Relaxed structures from a DFT study of TaF5 adsorbed on N-terminated ε-TaN(10-11)

They can include metastable forms and reference structures, such as a clean host or a free molecule. Learned potentials proposed many of the starting structures, and made any amorphous part.

A slab (F5N48Ta49), relaxed in rev-vdW-DF2 with the first 56 atoms held:
102
Lattice="10.7408 0 0 0 10.4199 0 0 0 25" pbc="T T F"
N 3.712 1.023 6
N 9.083 3.628 6
N 3.712 6.233 6
N 9.083 8.838 6
Ta 5.541 0 6.553
Ta 0.17 2.605 6.553
Ta 5.541 5.21 6.553
Ta 0.17 7.815 6.553
Ta 2.224 0 6.961
N 7.594 0.559 6.961
Ta 7.594 2.605 6.961
N 2.224 3.164 6.961
Ta 2.224 5.21 6.961
N 7.594 5.769 6.961
Ta 7.594 7.815 6.961
N 2.224 8.374 6.961
Ta 9.648 0 7.369
Ta 4.277 2.605 7.369
Ta 9.648 5.21 7.369
Ta 4.277 7.815 7.369
N 0.735 1.023 7.922
N 6.106 3.628 7.922
N 0.735 6.233 7.922
N 6.106 8.838 7.922
N 5.292 1.023 8.447
N 10.662 3.628 8.447
N 5.292 6.233 8.447
N 10.662 8.838 8.447
Ta 7.12 0 9
Ta 1.75 2.605 9
Ta 7.12 5.21 9
Ta 1.75 7.815 9
Ta 3.803 0 9.408
N 9.174 0.559 9.408
Ta 9.174 2.605 9.408
N 3.803 3.164 9.408
Ta 3.803 5.21 9.408
N 9.174 5.769 9.408
Ta 9.174 7.815 9.408
N 3.803 8.374 9.408
Ta 0.486 0 9.816
Ta 5.857 2.605 9.816
Ta 0.486 5.21 9.816
Ta 5.857 7.815 9.816
N 2.315 1.023 10.369
N 7.685 3.628 10.369
N 2.315 6.233 10.369
N 7.685 8.838 10.369
N 6.872 1.023 10.894
N 1.501 3.628 10.894
N 6.872 6.233 10.894
N 1.501 8.838 10.894
Ta 8.7 0 11.447
Ta 3.33 2.605 11.447
Ta 8.7 5.21 11.447
Ta 3.33 7.815 11.447
Ta 0.024 2.592 11.849
Ta 0.018 7.806 11.836
N 5.38 8.384 11.817
N 0.02 0.551 11.86
N 5.384 3.161 11.861
Ta 5.391 5.203 11.861
N 0.008 5.767 11.853
Ta 5.385 10.417 11.857
Ta 2.084 0.01 12.285
Ta 7.443 2.607 12.26
Ta 2.068 5.207 12.267
Ta 7.435 7.806 12.257
N 3.9 1.025 12.828
N 9.275 3.625 12.786
N 3.896 6.224 12.808
N 9.279 8.831 12.788
N 8.428 1.006 13.333
N 3.058 3.605 13.372
N 8.399 6.194 13.35
N 3.018 8.809 13.351
Ta 10.377 0.004 13.945
Ta 5.008 2.606 13.93
Ta 10.335 5.231 13.92
Ta 4.951 7.843 13.858
Ta 6.902 10.397 14.246
N 1.653 0.604 14.327
Ta 1.474 2.603 14.264
N 7.007 3.234 14.309
Ta 6.818 5.246 14.294
N 1.607 5.772 14.29
N 7.003 8.392 14.283
Ta 1.538 7.774 14.374
Ta 9.088 2.648 14.593
Ta 9.087 7.86 14.6
Ta 3.676 5.232 14.65
Ta 3.777 10.351 14.713
N 5.426 0.961 15.123
N 10.729 3.587 15.149
N 10.689 8.81 15.155
N 5.363 6.327 15.272
F 2.055 7.778 16.395
Ta 4.154 7.564 16.62
F 3.568 9.682 16.635
F 3.39 5.62 16.685
F 5.83 8.182 17.217
F 3.612 7.612 18.445

A slab (F5N48Ta49), relaxed in rev-vdW-DF2 with the first 56 atoms held:
102
Lattice="10.7408 0 0 0 10.4199 0 0 0 25" pbc="T T F"
N 3.712 1.023 6
N 9.083 3.628 6
N 3.712 6.233 6
N 9.083 8.838 6
Ta 5.541 0 6.553
Ta 0.17 2.605 6.553
Ta 5.541 5.21 6.553
Ta 0.17 7.815 6.553
Ta 2.224 0 6.961
N 7.594 0.559 6.961
Ta 7.594 2.605 6.961
N 2.224 3.164 6.961
Ta 2.224 5.21 6.961
N 7.594 5.769 6.961
Ta 7.594 7.815 6.961
N 2.224 8.374 6.961
Ta 9.648 0 7.369
Ta 4.277 2.605 7.369
Ta 9.648 5.21 7.369
Ta 4.277 7.815 7.369
N 0.735 1.023 7.922
N 6.106 3.628 7.922
N 0.735 6.233 7.922
N 6.106 8.838 7.922
N 5.292 1.023 8.447
N 10.662 3.628 8.447
N 5.292 6.233 8.447
N 10.662 8.838 8.447
Ta 7.12 0 9
Ta 1.75 2.605 9
Ta 7.12 5.21 9
Ta 1.75 7.815 9
Ta 3.803 0 9.408
N 9.174 0.559 9.408
Ta 9.174 2.605 9.408
N 3.803 3.164 9.408
Ta 3.803 5.21 9.408
N 9.174 5.769 9.408
Ta 9.174 7.815 9.408
N 3.803 8.374 9.408
Ta 0.486 0 9.816
Ta 5.857 2.605 9.816
Ta 0.486 5.21 9.816
Ta 5.857 7.815 9.816
N 2.315 1.023 10.369
N 7.685 3.628 10.369
N 2.315 6.233 10.369
N 7.685 8.838 10.369
N 6.872 1.023 10.894
N 1.501 3.628 10.894
N 6.872 6.233 10.894
N 1.501 8.838 10.894
Ta 8.7 0 11.447
Ta 3.33 2.605 11.447
Ta 8.7 5.21 11.447
Ta 3.33 7.815 11.447
Ta 5.398 10.4 11.85
N 0.01 0.556 11.856
Ta 0.023 2.598 11.866
N 5.38 3.154 11.854
Ta 5.387 5.195 11.854
N 0.003 5.76 11.853
Ta 0.022 7.802 11.856
N 5.385 8.359 11.859
Ta 2.071 0.001 12.259
Ta 7.439 2.607 12.261
Ta 2.059 5.204 12.269
Ta 7.436 7.812 12.271
N 3.912 1.012 12.785
N 9.278 3.632 12.818
N 3.898 6.229 12.8
N 9.269 8.837 12.797
N 8.422 1.016 13.348
N 3.045 3.599 13.342
N 3.052 8.828 13.32
N 8.41 6.207 13.412
Ta 10.344 0.001 13.93
Ta 4.962 2.608 13.926
Ta 10.332 5.21 13.885
Ta 4.972 7.825 13.932
N 1.639 0.581 14.312
Ta 1.535 2.57 14.267
N 6.966 3.172 14.288
Ta 6.838 5.179 14.261
N 1.598 5.797 14.318
Ta 1.538 7.823 14.252
N 6.992 8.402 14.324
Ta 6.879 10.415 14.268
Ta 3.728 0.037 14.599
Ta 9.023 2.604 14.649
Ta 3.707 5.255 14.61
Ta 9.057 7.918 14.617
N 0.045 8.788 15.135
N 5.381 0.968 15.151
N 5.365 6.175 15.159
N 0.077 3.611 15.292
F 9.83 6.227 15.797
F 8.734 2.711 16.684
Ta 10.153 4.279 17.041
F 0.828 5.404 17.541
F 8.638 5.119 17.792
F 10.734 3.006 18.269

A slab (F5N48Ta49), relaxed in rev-vdW-DF2 with the first 56 atoms held:
102
Lattice="10.7408 0 0 0 10.4199 0 0 0 25" pbc="T T F"
N 3.712 1.023 6
N 9.083 3.628 6
N 3.712 6.233 6
N 9.083 8.838 6
Ta 5.541 0 6.553
Ta 0.17 2.605 6.553
Ta 5.541 5.21 6.553
Ta 0.17 7.815 6.553
Ta 2.224 0 6.961
N 7.594 0.559 6.961
Ta 7.594 2.605 6.961
N 2.224 3.164 6.961
Ta 2.224 5.21 6.961
N 7.594 5.769 6.961
Ta 7.594 7.815 6.961
N 2.224 8.374 6.961
Ta 9.648 0 7.369
Ta 4.277 2.605 7.369
Ta 9.648 5.21 7.369
Ta 4.277 7.815 7.369
N 0.735 1.023 7.922
N 6.106 3.628 7.922
N 0.735 6.233 7.922
N 6.106 8.838 7.922
N 5.292 1.023 8.447
N 10.662 3.628 8.447
N 5.292 6.233 8.447
N 10.662 8.838 8.447
Ta 7.12 0 9
Ta 1.75 2.605 9
Ta 7.12 5.21 9
Ta 1.75 7.815 9
Ta 3.803 0 9.408
N 9.174 0.559 9.408
Ta 9.174 2.605 9.408
N 3.803 3.164 9.408
Ta 3.803 5.21 9.408
N 9.174 5.769 9.408
Ta 9.174 7.815 9.408
N 3.803 8.374 9.408
Ta 0.486 0 9.816
Ta 5.857 2.605 9.816
Ta 0.486 5.21 9.816
Ta 5.857 7.815 9.816
N 2.315 1.023 10.369
N 7.685 3.628 10.369
N 2.315 6.233 10.369
N 7.685 8.838 10.369
N 6.872 1.023 10.894
N 1.501 3.628 10.894
N 6.872 6.233 10.894
N 1.501 8.838 10.894
Ta 8.7 0 11.447
Ta 3.33 2.605 11.447
Ta 8.7 5.21 11.447
Ta 3.33 7.815 11.447
Ta 5.389 0.002 11.849
N 0.012 0.546 11.835
N 5.399 3.169 11.834
Ta 0.023 7.795 11.85
N 5.38 8.378 11.843
Ta 0.02 2.589 11.852
Ta 5.395 5.203 11.858
N 0.006 5.757 11.858
Ta 7.45 2.591 12.301
Ta 2.06 5.217 12.262
Ta 7.437 7.81 12.27
Ta 2.066 10.41 12.263
N 3.887 1.034 12.782
N 9.275 3.613 12.826
N 3.895 6.236 12.795
N 9.275 8.826 12.786
N 3.039 3.627 13.326
N 8.449 0.969 13.371
N 8.379 6.188 13.353
N 3.06 8.831 13.356
Ta 10.381 0.004 13.893
Ta 4.919 2.674 13.861
Ta 10.361 5.223 13.934
Ta 4.984 7.857 13.921
Ta 1.505 2.574 14.239
N 1.649 0.555 14.33
N 1.634 5.82 14.311
Ta 1.492 7.828 14.263
N 7.022 8.413 14.313
Ta 6.854 10.387 14.288
N 6.992 3.153 14.371
Ta 6.862 5.23 14.382
Ta 3.741 0.095 14.582
Ta 3.719 5.263 14.59
Ta 9.119 7.819 14.585
Ta 9.139 2.611 14.72
N 0.066 3.589 15.131
N 5.319 6.275 15.137
N 10.736 8.807 15.153
N 5.36 1.131 15.316
F 7.857 0.896 15.877
Ta 6.349 2.572 16.432
F 6.712 4.588 16.482
F 8.491 2.977 16.637
F 4.798 3.17 17.336
F 6.591 1.507 17.976

A slab (F5N48Ta49), relaxed in rev-vdW-DF2 with the first 56 atoms held:
102
Lattice="10.7408 0 0 0 10.4199 0 0 0 25" pbc="T T F"
N 3.712 1.023 6
N 9.083 3.628 6
N 3.712 6.233 6
N 9.083 8.838 6
Ta 5.541 0 6.553
Ta 0.17 2.605 6.553
Ta 5.541 5.21 6.553
Ta 0.17 7.815 6.553
Ta 2.224 0 6.961
N 7.594 0.559 6.961
Ta 7.594 2.605 6.961
N 2.224 3.164 6.961
Ta 2.224 5.21 6.961
N 7.594 5.769 6.961
Ta 7.594 7.815 6.961
N 2.224 8.374 6.961
Ta 9.648 0 7.369
Ta 4.277 2.605 7.369
Ta 9.648 5.21 7.369
Ta 4.277 7.815 7.369
N 0.735 1.023 7.922
N 6.106 3.628 7.922
N 0.735 6.233 7.922
N 6.106 8.838 7.922
N 5.292 1.023 8.447
N 10.662 3.628 8.447
N 5.292 6.233 8.447
N 10.662 8.838 8.447
Ta 7.12 0 9
Ta 1.75 2.605 9
Ta 7.12 5.21 9
Ta 1.75 7.815 9
Ta 3.803 0 9.408
N 9.174 0.559 9.408
Ta 9.174 2.605 9.408
N 3.803 3.164 9.408
Ta 3.803 5.21 9.408
N 9.174 5.769 9.408
Ta 9.174 7.815 9.408
N 3.803 8.374 9.408
Ta 0.486 0 9.816
Ta 5.857 2.605 9.816
Ta 0.486 5.21 9.816
Ta 5.857 7.815 9.816
N 2.315 1.023 10.369
N 7.685 3.628 10.369
N 2.315 6.233 10.369
N 7.685 8.838 10.369
N 6.872 1.023 10.894
N 1.501 3.628 10.894
N 6.872 6.233 10.894
N 1.501 8.838 10.894
Ta 8.7 0 11.447
Ta 3.33 2.605 11.447
Ta 8.7 5.21 11.447
Ta 3.33 7.815 11.447
N 0.013 5.766 11.848
Ta 0.015 7.806 11.85
Ta 5.395 10.403 11.848
N 0.008 0.558 11.858
Ta 0.026 2.599 11.868
N 5.381 3.155 11.857
Ta 5.389 5.193 11.851
N 5.38 8.363 11.855
Ta 7.445 2.608 12.271
Ta 2.067 5.206 12.267
Ta 7.436 7.815 12.264
Ta 2.069 10.417 12.26
N 3.909 1.014 12.787
N 9.277 3.632 12.815
N 3.905 6.227 12.795
N 9.272 8.841 12.797
N 3.035 3.59 13.349
N 8.4 6.214 13.329
N 3.048 8.814 13.331
N 8.424 1.016 13.374
Ta 10.362 0.019 13.929
Ta 4.973 2.62 13.929
Ta 10.331 5.287 13.897
Ta 4.984 7.828 13.933
N 1.645 0.547 14.302
Ta 1.574 2.555 14.324
N 6.989 3.19 14.316
Ta 6.86 5.203 14.267
N 1.63 5.814 14.312
Ta 1.499 7.824 14.272
N 7.002 8.403 14.32
Ta 6.852 10.409 14.263
Ta 3.727 0.029 14.591
Ta 9.044 2.633 14.647
Ta 3.72 5.255 14.606
Ta 9.105 7.847 14.597
N 5.371 0.977 15.149
N 0.022 3.7 15.203
N 5.374 6.189 15.153
N 0.001 8.802 15.154
F 1.609 2.254 16.524
F 9.002 2.707 16.722
Ta 0.195 3.628 17.175
F 1.714 4.701 17.448
F 9.861 5.017 17.821
F 0.066 2.405 18.591

A slab (F5N48Ta49), relaxed in rev-vdW-DF2 with the first 56 atoms held:
102
Lattice="10.7408 0 0 0 10.4199 0 0 0 25" pbc="T T F"
N 3.712 1.023 6
N 9.083 3.628 6
N 3.712 6.233 6
N 9.083 8.838 6
Ta 5.541 0 6.553
Ta 0.17 2.605 6.553
Ta 5.541 5.21 6.553
Ta 0.17 7.815 6.553
Ta 2.224 0 6.961
N 7.594 0.559 6.961
Ta 7.594 2.605 6.961
N 2.224 3.164 6.961
Ta 2.224 5.21 6.961
N 7.594 5.769 6.961
Ta 7.594 7.815 6.961
N 2.224 8.374 6.961
Ta 9.648 0 7.369
Ta 4.277 2.605 7.369
Ta 9.648 5.21 7.369
Ta 4.277 7.815 7.369
N 0.735 1.023 7.922
N 6.106 3.628 7.922
N 0.735 6.233 7.922
N 6.106 8.838 7.922
N 5.292 1.023 8.447
N 10.662 3.628 8.447
N 5.292 6.233 8.447
N 10.662 8.838 8.447
Ta 7.12 0 9
Ta 1.75 2.605 9
Ta 7.12 5.21 9
Ta 1.75 7.815 9
Ta 3.803 0 9.408
N 9.174 0.559 9.408
Ta 9.174 2.605 9.408
N 3.803 3.164 9.408
Ta 3.803 5.21 9.408
N 9.174 5.769 9.408
Ta 9.174 7.815 9.408
N 3.803 8.374 9.408
Ta 0.486 0 9.816
Ta 5.857 2.605 9.816
Ta 0.486 5.21 9.816
Ta 5.857 7.815 9.816
N 2.315 1.023 10.369
N 7.685 3.628 10.369
N 2.315 6.233 10.369
N 7.685 8.838 10.369
N 6.872 1.023 10.894
N 1.501 3.628 10.894
N 6.872 6.233 10.894
N 1.501 8.838 10.894
Ta 8.7 0 11.447
Ta 3.33 2.605 11.447
Ta 8.7 5.21 11.447
Ta 3.33 7.815 11.447
N 0.013 0.542 11.842
Ta 0.016 2.587 11.848
Ta 0.027 7.792 11.848
N 5.383 3.162 11.858
Ta 5.398 5.201 11.869
N 0.01 5.754 11.864
N 5.389 8.375 11.854
Ta 5.396 10.417 11.855
Ta 7.434 2.591 12.291
Ta 2.062 5.217 12.261
Ta 7.445 7.81 12.267
Ta 2.07 10.413 12.26
N 3.907 1.03 12.795
N 9.26 3.618 12.809
N 3.901 6.246 12.794
N 9.286 8.82 12.787
N 8.444 0.984 13.336
N 8.389 6.192 13.348
N 3.066 8.841 13.329
N 3.026 3.619 13.378
Ta 4.902 2.624 13.882
Ta 10.349 5.205 13.934
Ta 4.979 7.845 13.931
Ta 10.364 10.405 13.912
Ta 1.462 2.555 14.223
Ta 6.898 0.004 14.273
N 1.642 0.542 14.329
N 1.618 5.823 14.305
Ta 1.519 7.835 14.268
N 7.028 8.416 14.315
N 6.94 3.135 14.366
Ta 6.901 5.209 14.371
Ta 3.729 0.043 14.597
Ta 3.666 5.333 14.616
Ta 9.096 7.843 14.603
Ta 9.109 2.554 14.66
N 0.05 3.571 15.119
N 5.372 6.236 15.132
N 0.006 8.774 15.158
N 5.39 1.063 15.271
F 4.232 3.68 15.708
Ta 6.573 2.22 16.488
F 8.609 2.661 16.638
F 6.654 4.231 16.598
F 7.211 0.816 17.581
F 5.129 2.316 17.709
